Relaxed structures: Si/Si0.125Ge0.875 on Si0.125Ge0.875(001)

Each layer is strained to the substrate's lattice, and an alloy is one quasirandom cell.

A superlattice of the two layers (Ge41Si55), relaxed in r2SCAN:
96
Lattice="7.9521 0 0 0 7.9521 0 0 0 32.7121" pbc="T T T"
Si 3.969 3.951 0.64
Si 3.975 0.027 0.664
Si 0.006 3.978 0.671
Si 0 7.95 0.684
Si 1.991 0.004 1.989
Si 5.96 0.004 1.986
Si 1.994 3.972 1.981
Si 5.958 3.972 1.969
Si 1.988 1.99 3.309
Si 5.964 1.991 3.304
Si 1.994 5.962 3.301
Si 5.957 5.96 3.297
Si 3.977 1.989 4.627
Si 7.951 1.99 4.626
Si 3.977 5.963 4.627
Si 7.951 5.962 4.616
Si 3.977 0 5.945
Si 0 3.978 5.944
Si 3.976 3.976 5.947
Si 7.951 7.95 5.942
Si 1.988 3.976 7.265
Si 5.964 3.976 7.265
Si 1.988 7.951 7.266
Si 5.964 7.951 7.266
Si 1.988 1.989 8.587
Si 5.964 1.989 8.585
Si 1.989 5.962 8.587
Si 5.963 5.963 8.586
Si 3.977 1.991 9.91
Si 7.951 1.989 9.905
Si 3.977 5.961 9.909
Si 7.951 5.963 9.905
Si 0 -0.001 11.221
Si 3.979 3.977 11.239
Si 7.95 3.976 11.228
Si 3.977 7.951 11.224
Si 1.987 7.951 12.54
Si 5.966 7.951 12.542
Si 1.981 3.977 12.551
Si 5.971 3.977 12.564
Si 1.984 1.982 13.863
Si 5.969 1.976 13.874
Si 1.982 5.969 13.868
Si 5.971 5.975 13.878
Si 0.006 1.956 15.196
Si 3.971 1.981 15.172
Si 0.006 5.994 15.208
Si 3.972 5.971 15.173
Ge 3.947 -0.001 16.549
Ge 0.001 3.969 16.537
Ge 3.975 3.976 16.523
Si 0.028 0.006 16.56
Si 1.967 0.004 17.931
Ge 5.987 0.005 17.928
Ge 1.993 3.971 17.951
Ge 5.959 3.97 17.951
Ge 2.013 1.956 19.347
Ge 1.982 5.995 19.326
Ge 5.969 5.969 19.348
Ge 5.939 1.982 19.371
Ge 3.971 5.973 20.75
Ge 0.004 1.984 20.756
Si 3.971 1.98 20.751
Ge 0.004 5.968 20.768
Ge 3.976 0.029 22.149
Ge 3.971 3.949 22.143
Ge 0 0.008 22.183
Ge 0.004 3.969 22.177
Ge 1.998 0.011 23.584
Ge 5.954 0.011 23.584
Ge 1.993 3.966 23.589
Ge 5.958 3.967 23.59
Ge 2.013 1.985 25.022
Ge 5.94 1.98 25.028
Ge 1.989 5.969 24.99
Ge 5.964 5.973 24.997
Ge 0.005 1.958 26.429
Si 3.973 1.984 26.406
Ge 0.006 5.996 26.429
Ge 3.973 5.969 26.406
Si 0.027 0.006 27.834
Ge 3.949 0.029 27.807
Ge 3.975 3.948 27.785
Ge 0 3.971 27.815
Si 1.97 0.01 29.191
Ge 5.984 0.011 29.191
Ge 1.997 3.966 29.216
Ge 5.955 3.966 29.218
Ge 2.01 1.954 30.616
Ge 5.942 1.981 30.642
Ge 1.989 5.998 30.581
Ge 5.961 5.972 30.606
Ge 0.006 1.982 32.034
Si 3.97 1.976 32.021
Ge 0.005 5.97 32.019
Ge 3.969 5.977 32.02
